Relaxed surfaces of ZrSbRu (F-43m)

Miller indices refer to the conventional cell with roughly a = 6.2 Å. A slab's termination, or an adsorbate's site, needn't be the most stable one. Unless it was free, the lattice is the bulk crystal's, which may come from another functional.

A (111) slab (4 Ru, 4 Sb and 4 Zr atoms), relaxed in r2SCAN with the first 6 atoms held:
12
Lattice="4.4647 0 0 -2.2323 3.8665 0 0 0 27.7589" pbc="T T F"
Sb 2.232 1.289 11.145
Ru 0 0 12.057
Zr 0 2.578 12.968
Sb 0 0 14.791
Ru 0 2.578 15.702
Zr 2.232 1.289 16.613
Sb 0 2.578 7.692
Ru 2.232 1.289 8.379
Zr 0 0 9.372
Sb 0 2.578 18.441
Ru 2.232 1.289 19.298
Zr 0 0 20.1

A (100) slab (10 Ru, 10 Sb and 10 Zr atoms), relaxed in r2SCAN:
30
Lattice="6.314 0 0 0 6.314 0 0 0 30.785" pbc="T T F"
Ru 1.578 4.735 7.744
Sb 3.203 0.046 9.084
Sb 6.268 3.111 9.084
Zr 3.065 3.249 9.14
Zr 0.092 6.222 9.14
Ru 1.578 1.578 10.587
Ru 4.735 4.735 10.588
Zr 3.16 0.004 12.243
Sb 6.312 0 12.25
Sb 3.159 3.157 12.25
Zr 6.311 3.153 12.243
Ru 4.735 1.578 13.792
Ru 1.578 4.735 13.789
Zr 0.001 0 15.392
Sb 3.16 0 15.392
Zr 3.156 3.157 15.392
Sb 6.311 3.157 15.392
Ru 1.578 1.578 16.996
Ru 4.735 4.735 16.993
Sb 6.312 0 18.535
Sb 3.159 3.157 18.535
Zr 6.311 3.161 18.542
Zr 3.16 6.31 18.542
Ru 4.735 1.578 20.197
Ru 1.578 4.735 20.198
Zr 0.092 0.092 21.645
Zr 3.065 3.065 21.645
Sb 6.268 3.203 21.701
Sb 3.203 6.268 21.701
Ru 1.578 1.578 23.041

A (110) slab (7 Ru, 7 Sb and 7 Zr atoms), relaxed in r2SCAN:
21
Lattice="4.4647 0 0 0 6.314 0 0 0 28.394" pbc="T T F"
Sb 0 3.092 7.495
Ru 2.232 1.6 7.595
Zr 0 0.028 7.65
Ru 0 4.752 9.618
Zr 2.232 3.087 9.727
Sb 2.232 6.294 9.792
Zr 0 0.017 11.962
Ru 2.232 1.592 11.952
Sb 0 3.18 11.976
Sb 2.232 0.03 14.197
Zr 2.232 3.186 14.197
Ru 0 4.749 14.197
Zr 0 0.017 16.432
Ru 2.232 1.592 16.442
Sb 0 3.18 16.418
Sb 2.232 6.294 18.602
Zr 2.232 3.087 18.667
Ru 0 4.752 18.776
Zr 0 0.028 20.744
Ru 2.232 1.6 20.799
Sb 0 3.092 20.899

A (331) slab (10 Ru, 10 Sb and 10 Zr atoms), relaxed in r2SCAN with the first 12 atoms held:
30
Lattice="4.4647 0 0 2.2323 9.7305 0 0 0 28.761" pbc="T T F"
Sb 4.465 4.097 11.846
Ru 2.232 2.561 12.208
Zr 4.465 1.024 12.57
Sb 2.232 7.682 13.294
Ru 4.465 6.146 13.656
Zr 2.232 4.609 14.018
Sb 2.232 1.536 14.743
Ru 0 0 15.105
Zr 4.465 8.194 15.467
Sb 4.465 5.121 16.191
Ru 2.232 3.585 16.553
Zr 4.465 2.049 16.915
Sb 4.465 2.911 7.641
Ru 2.232 1.517 7.994
Zr 2.232 9.688 8.374
Sb 2.232 6.558 9.025
Ru 4.465 5.051 9.219
Zr 2.232 3.495 9.721
Sb 2.232 0.475 10.478
Ru 2.232 8.691 10.694
Zr 4.465 7.11 11.099
Sb 2.232 8.675 17.611
Ru 4.465 7.199 18.117
Zr 2.232 5.572 18.376
Sb 2.232 2.52 19.046
Ru 4.465 1.039 19.388
Zr 4.465 9.214 19.725
Sb 4.465 6.11 20.574
Ru 2.232 4.57 20.805
Zr 4.465 3.083 21.029
